Relaxed structures from a DFT study of Al(C2H5)F adsorbed on Al-terminated γ-TiAl(110)

They can include metastable forms and reference structures, such as a clean host or a free molecule. Learned potentials proposed many of the starting structures, and made any amorphous part.

A slab (Al49C2FH5Ti36), relaxed in rev-vdW-DF2 with the first 48 atoms held:
93
Lattice="12.1905 0 0 -4.0635 11.2331 0 0 0 27.5" pbc="T T F"
Al 0 1.404 6
Al 4.064 1.404 6
Al 8.127 1.404 6
Al 0 4.212 6
Al 4.064 4.212 6
Al 8.127 4.212 6
Al 0 7.021 6
Al 4.064 7.021 6
Al 8.127 7.021 6
Al 0 9.829 6
Al 4.064 9.829 6
Al 8.127 9.829 6
Ti 2.032 0 7.404
Ti 6.095 0 7.404
Ti 10.159 0 7.404
Ti 2.032 2.808 7.404
Ti 6.095 2.808 7.404
Ti 10.159 2.808 7.404
Ti -2.032 5.617 7.404
Ti 2.032 5.617 7.404
Ti 6.095 5.617 7.404
Ti -2.032 8.425 7.404
Ti 2.032 8.425 7.404
Ti 6.095 8.425 7.404
Al 0 1.404 8.808
Al 4.064 1.404 8.808
Al 8.127 1.404 8.808
Al 0 4.212 8.808
Al 4.064 4.212 8.808
Al 8.127 4.212 8.808
Al 0 7.021 8.808
Al 4.064 7.021 8.808
Al 8.127 7.021 8.808
Al 0 9.829 8.808
Al 4.064 9.829 8.808
Al 8.127 9.829 8.808
Ti 2.032 0 10.212
Ti 6.095 0 10.212
Ti 10.159 0 10.212
Ti 2.032 2.808 10.212
Ti 6.095 2.808 10.212
Ti 10.159 2.808 10.212
Ti -2.032 5.617 10.212
Ti 2.032 5.617 10.212
Ti 6.095 5.617 10.212
Ti -2.032 8.425 10.212
Ti 2.032 8.425 10.212
Ti 6.095 8.425 10.212
Al -0.001 1.408 11.645
Al 8.13 1.39 11.625
Al 0.002 4.215 11.635
Al 4.064 4.202 11.635
Al 8.132 4.218 11.619
Al 0.002 7.022 11.639
Al 4.06 7.012 11.634
Al 8.13 7.028 11.629
Al -0.002 9.838 11.642
Al 4.059 9.822 11.633
Al 8.13 9.831 11.632
Al 4.058 1.411 11.651
Ti 6.163 2.801 13.036
Ti 10.123 2.804 13.022
Ti 6.119 5.612 13.033
Ti 10.138 5.628 13.041
Ti -2.026 8.44 13.047
Ti 6.086 8.416 13.031
Ti 6.099 11.221 13.049
Ti 2.018 0.024 13.076
Ti 6.105 0 13.06
Ti 1.995 2.814 13.088
Ti 2.043 5.601 13.061
Ti 2.035 8.413 13.052
Al -0.067 4.232 14.34
Al 4.135 4.206 14.33
Al 8.107 9.805 14.347
Al 4.124 1.417 14.371
Al 8.151 1.39 14.374
Al 8.137 4.218 14.366
Al -0.011 7.016 14.366
Al 4.08 7.006 14.359
Al 8.125 7.028 14.356
Al 0.007 9.837 14.378
Al 4.07 9.816 14.363
Al -0.154 1.365 14.487
Al 1.914 2.665 15.76
F 0.467 1.54 16.236
H 4.507 4.01 17.188
H 3.221 5.232 17.26
C 2.509 3.184 17.576
C 3.567 4.283 17.7
H 2.858 2.255 18.064
H 1.591 3.47 18.121
H 3.834 4.49 18.75

A slab (Al49C2FH5Ti36), relaxed in rev-vdW-DF2 with the first 48 atoms held:
93
Lattice="12.1905 0 0 -4.0635 11.2331 0 0 0 27.5" pbc="T T F"
Al 0 1.404 6
Al 4.064 1.404 6
Al 8.127 1.404 6
Al 0 4.212 6
Al 4.064 4.212 6
Al 8.127 4.212 6
Al 0 7.021 6
Al 4.064 7.021 6
Al 8.127 7.021 6
Al 0 9.829 6
Al 4.064 9.829 6
Al 8.127 9.829 6
Ti 2.032 0 7.404
Ti 6.095 0 7.404
Ti 10.159 0 7.404
Ti 2.032 2.808 7.404
Ti 6.095 2.808 7.404
Ti 10.159 2.808 7.404
Ti -2.032 5.617 7.404
Ti 2.032 5.617 7.404
Ti 6.095 5.617 7.404
Ti -2.032 8.425 7.404
Ti 2.032 8.425 7.404
Ti 6.095 8.425 7.404
Al 0 1.404 8.808
Al 4.064 1.404 8.808
Al 8.127 1.404 8.808
Al 0 4.212 8.808
Al 4.064 4.212 8.808
Al 8.127 4.212 8.808
Al 0 7.021 8.808
Al 4.064 7.021 8.808
Al 8.127 7.021 8.808
Al 0 9.829 8.808
Al 4.064 9.829 8.808
Al 8.127 9.829 8.808
Ti 2.032 0 10.212
Ti 6.095 0 10.212
Ti 10.159 0 10.212
Ti 2.032 2.808 10.212
Ti 6.095 2.808 10.212
Ti 10.159 2.808 10.212
Ti -2.032 5.617 10.212
Ti 2.032 5.617 10.212
Ti 6.095 5.617 10.212
Ti -2.032 8.425 10.212
Ti 2.032 8.425 10.212
Ti 6.095 8.425 10.212
Al -0.007 1.397 11.649
Al 4.07 1.419 11.626
Al 8.123 1.402 11.643
Al -0.005 4.198 11.641
Al 4.066 4.22 11.634
Al 8.128 4.215 11.633
Al -0.003 7.008 11.63
Al 4.063 7.025 11.636
Al 8.132 7.03 11.636
Al 0.003 9.823 11.62
Al 4.063 9.827 11.633
Al 8.132 9.837 11.637
Ti 2.1 0.007 13.037
Ti 6.062 0.006 13.023
Ti 2.026 5.611 13.046
Ti 6.098 5.645 13.04
Ti 10.159 5.599 13.045
Ti -2.005 8.425 13.037
Ti 2.004 8.414 13.04
Ti 2.047 2.805 13.06
Ti 6.106 2.824 13.052
Ti 10.133 2.783 13.074
Ti 6.112 8.443 13.057
Ti 6.056 11.227 13.077
Al 3.992 9.808 14.337
Al 8.2 9.835 14.335
Al 0.055 1.387 14.362
Al 4.092 1.42 14.375
Al 0.001 4.193 14.373
Al 4.074 4.229 14.362
Al 8.109 4.241 14.356
Al -0.004 7.005 14.363
Al 4.05 7.03 14.359
Al 8.147 7.038 14.364
Al 0.01 9.825 14.366
Al 7.977 1.442 14.494
Al 10.044 0.102 15.745
F 8.611 1.241 16.239
H 7.335 9.956 17.447
C 6.704 10.859 17.523
H 0.258 1.042 17.572
C 11.559 0.776 18.169
H 5.849 10.58 18.165
H 10.949 1.688 18.262
H 11.916 0.517 19.178

A slab (Al49C2FH5Ti36), relaxed in rev-vdW-DF2 with the first 48 atoms held:
93
Lattice="12.1905 0 0 -4.0635 11.2331 0 0 0 27.5" pbc="T T F"
Al 0 1.404 6
Al 4.064 1.404 6
Al 8.127 1.404 6
Al 0 4.212 6
Al 4.064 4.212 6
Al 8.127 4.212 6
Al 0 7.021 6
Al 4.064 7.021 6
Al 8.127 7.021 6
Al 0 9.829 6
Al 4.064 9.829 6
Al 8.127 9.829 6
Ti 2.032 0 7.404
Ti 6.095 0 7.404
Ti 10.159 0 7.404
Ti 2.032 2.808 7.404
Ti 6.095 2.808 7.404
Ti 10.159 2.808 7.404
Ti -2.032 5.617 7.404
Ti 2.032 5.617 7.404
Ti 6.095 5.617 7.404
Ti -2.032 8.425 7.404
Ti 2.032 8.425 7.404
Ti 6.095 8.425 7.404
Al 0 1.404 8.808
Al 4.064 1.404 8.808
Al 8.127 1.404 8.808
Al 0 4.212 8.808
Al 4.064 4.212 8.808
Al 8.127 4.212 8.808
Al 0 7.021 8.808
Al 4.064 7.021 8.808
Al 8.127 7.021 8.808
Al 0 9.829 8.808
Al 4.064 9.829 8.808
Al 8.127 9.829 8.808
Ti 2.032 0 10.212
Ti 6.095 0 10.212
Ti 10.159 0 10.212
Ti 2.032 2.808 10.212
Ti 6.095 2.808 10.212
Ti 10.159 2.808 10.212
Ti -2.032 5.617 10.212
Ti 2.032 5.617 10.212
Ti 6.095 5.617 10.212
Ti -2.032 8.425 10.212
Ti 2.032 8.425 10.212
Ti 6.095 8.425 10.212
Al 0.005 1.418 11.64
Al 4.063 1.401 11.633
Al 8.125 1.397 11.635
Al 4.068 4.214 11.643
Al 8.121 4.198 11.626
Al -0.005 7.012 11.637
Al 4.064 7.022 11.631
Al 8.124 7.026 11.62
Al -0.004 9.819 11.637
Al 4.064 9.825 11.636
Al 8.13 9.841 11.63
Al 0.008 4.219 11.652
Ti 2.032 0.017 13.045
Ti 10.163 0.006 13.046
Ti 6.129 5.611 13.023
Ti 10.091 5.61 13.038
Ti -2.058 8.424 13.038
Ti 6.123 8.435 13.039
Ti 2.029 11.205 13.04
Ti 2.058 2.832 13.072
Ti 6.084 2.792 13.052
Ti 10.145 2.813 13.062
Ti 2.073 5.623 13.076
Ti 2.017 8.405 13.058
Al -0.072 7.015 14.335
Al 4.135 7.04 14.332
Al 0 1.422 14.373
Al 4.082 1.375 14.356
Al 8.116 1.388 14.363
Al -0.055 4.231 14.371
Al 8.098 4.197 14.375
Al 8.116 7.025 14.367
Al -0.019 9.811 14.365
Al 4.078 9.818 14.36
Al 8.13 9.845 14.363
Al 4.21 4.177 14.491
Al 2.139 5.512 15.747
F 3.573 4.372 16.236
H 0.698 6.817 17.442
C 1.609 6.199 17.526
H 3.006 7.893 17.603
H 1.331 5.335 18.157
C 2.738 7.003 18.197
H 3.653 6.4 18.311
H 2.452 7.357 19.2

A slab (Al49C2FH5Ti36), relaxed in rev-vdW-DF2 with the first 48 atoms held:
93
Lattice="12.1905 0 0 -4.0635 11.2331 0 0 0 27.5" pbc="T T F"
Al 0 1.404 6
Al 4.064 1.404 6
Al 8.127 1.404 6
Al 0 4.212 6
Al 4.064 4.212 6
Al 8.127 4.212 6
Al 0 7.021 6
Al 4.064 7.021 6
Al 8.127 7.021 6
Al 0 9.829 6
Al 4.064 9.829 6
Al 8.127 9.829 6
Ti 2.032 0 7.404
Ti 6.095 0 7.404
Ti 10.159 0 7.404
Ti 2.032 2.808 7.404
Ti 6.095 2.808 7.404
Ti 10.159 2.808 7.404
Ti -2.032 5.617 7.404
Ti 2.032 5.617 7.404
Ti 6.095 5.617 7.404
Ti -2.032 8.425 7.404
Ti 2.032 8.425 7.404
Ti 6.095 8.425 7.404
Al 0 1.404 8.808
Al 4.064 1.404 8.808
Al 8.127 1.404 8.808
Al 0 4.212 8.808
Al 4.064 4.212 8.808
Al 8.127 4.212 8.808
Al 0 7.021 8.808
Al 4.064 7.021 8.808
Al 8.127 7.021 8.808
Al 0 9.829 8.808
Al 4.064 9.829 8.808
Al 8.127 9.829 8.808
Ti 2.032 0 10.212
Ti 6.095 0 10.212
Ti 10.159 0 10.212
Ti 2.032 2.808 10.212
Ti 6.095 2.808 10.212
Ti 10.159 2.808 10.212
Ti -2.032 5.617 10.212
Ti 2.032 5.617 10.212
Ti 6.095 5.617 10.212
Ti -2.032 8.425 10.212
Ti 2.032 8.425 10.212
Ti 6.095 8.425 10.212
Al -0.004 1.397 11.634
Al 4.066 1.405 11.633
Al 8.126 1.413 11.641
Al 0.004 4.199 11.626
Al 4.061 4.214 11.644
Al 8.122 4.22 11.648
Al 0.005 7.026 11.62
Al 4.063 7.023 11.633
Al 8.129 7.012 11.637
Al 0.003 9.837 11.629
Al 4.065 9.831 11.637
Al 8.124 9.819 11.636
Ti 6.102 0.016 13.047
Ti -1.963 5.61 13.038
Ti 2 5.61 13.023
Ti -2.006 8.42 13.037
Ti 2.012 8.437 13.039
Ti -2.043 11.223 13.035
Ti 2.037 2.796 13.053
Ti 6.083 2.832 13.075
Ti 10.167 2.81 13.059
Ti 6.056 5.623 13.075
Ti 6.103 8.409 13.058
Ti 6.097 11.221 13.051
Al 4.046 1.381 14.35
Al 3.993 7.042 14.338
Al 8.196 7.014 14.333
Al 0.004 1.392 14.365
Al 8.135 1.414 14.378
Al 0.023 4.198 14.375
Al 8.184 4.229 14.364
Al 0.014 7.026 14.366
Al 0.001 9.838 14.357
Al 4.052 9.826 14.365
Al 8.139 9.811 14.366
Al 3.916 4.174 14.492
Al 5.982 5.512 15.744
F 4.551 4.373 16.238
H 7.347 6.893 17.433
C 6.706 5.998 17.52
H 8.371 4.564 17.587
C 7.486 4.848 18.181
H 5.854 6.295 18.157
H 6.865 3.945 18.29
H 7.848 5.119 19.186

A slab (Al49C2FH5Ti36), relaxed in rev-vdW-DF2 with the first 48 atoms held:
93
Lattice="12.1905 0 0 -4.0635 11.2331 0 0 0 27.5" pbc="T T F"
Al 0 1.404 6
Al 4.064 1.404 6
Al 8.127 1.404 6
Al 0 4.212 6
Al 4.064 4.212 6
Al 8.127 4.212 6
Al 0 7.021 6
Al 4.064 7.021 6
Al 8.127 7.021 6
Al 0 9.829 6
Al 4.064 9.829 6
Al 8.127 9.829 6
Ti 2.032 0 7.404
Ti 6.095 0 7.404
Ti 10.159 0 7.404
Ti 2.032 2.808 7.404
Ti 6.095 2.808 7.404
Ti 10.159 2.808 7.404
Ti -2.032 5.617 7.404
Ti 2.032 5.617 7.404
Ti 6.095 5.617 7.404
Ti -2.032 8.425 7.404
Ti 2.032 8.425 7.404
Ti 6.095 8.425 7.404
Al 0 1.404 8.808
Al 4.064 1.404 8.808
Al 8.127 1.404 8.808
Al 0 4.212 8.808
Al 4.064 4.212 8.808
Al 8.127 4.212 8.808
Al 0 7.021 8.808
Al 4.064 7.021 8.808
Al 8.127 7.021 8.808
Al 0 9.829 8.808
Al 4.064 9.829 8.808
Al 8.127 9.829 8.808
Ti 2.032 0 10.212
Ti 6.095 0 10.212
Ti 10.159 0 10.212
Ti 2.032 2.808 10.212
Ti 6.095 2.808 10.212
Ti 10.159 2.808 10.212
Ti -2.032 5.617 10.212
Ti 2.032 5.617 10.212
Ti 6.095 5.617 10.212
Ti -2.032 8.425 10.212
Ti 2.032 8.425 10.212
Ti 6.095 8.425 10.212
Al 0 1.4 11.636
Al 4.066 1.417 11.63
Al 8.123 1.395 11.637
Al -0.002 4.205 11.635
Al 4.069 4.226 11.641
Al 8.126 4.21 11.633
Al -0.007 7.006 11.626
Al 8.132 7.023 11.644
Al -0.003 9.835 11.62
Al 4.058 9.821 11.636
Al 8.128 9.831 11.631
Al 4.071 7.027 11.651
Ti 2.059 0.011 13.039
Ti 6.069 0 13.038
Ti 2.036 2.814 13.046
Ti 6.096 2.826 13.046
Ti 10.156 2.78 13.041
Ti -1.998 8.42 13.023
Ti 1.964 8.418 13.037
Ti 2.016 5.62 13.06
Ti 6.122 5.642 13.075
Ti 10.148 5.602 13.053
Ti 6.134 8.431 13.075
Ti 6.079 11.213 13.058
Al 3.991 9.824 14.334
Al 8.197 9.848 14.331
Al 0.014 1.394 14.359
Al 4.067 1.421 14.363
Al 8.108 1.387 14.366
Al -0.011 4.196 14.363
Al 4.062 4.231 14.373
Al 8.146 4.185 14.357
Al -0.028 7.006 14.375
Al 4.005 7.037 14.368
Al -0.01 9.834 14.366
Al 8.275 6.988 14.494
Al 6.193 8.312 15.744
F 7.639 7.193 16.241
H 6.612 10.961 17.38
C 5.623 9.004 17.508
H 4.596 9.405 17.452
C 6.581 10.082 18.045
H 7.612 9.703 18.133
H 5.578 8.15 18.207
H 6.281 10.441 19.043
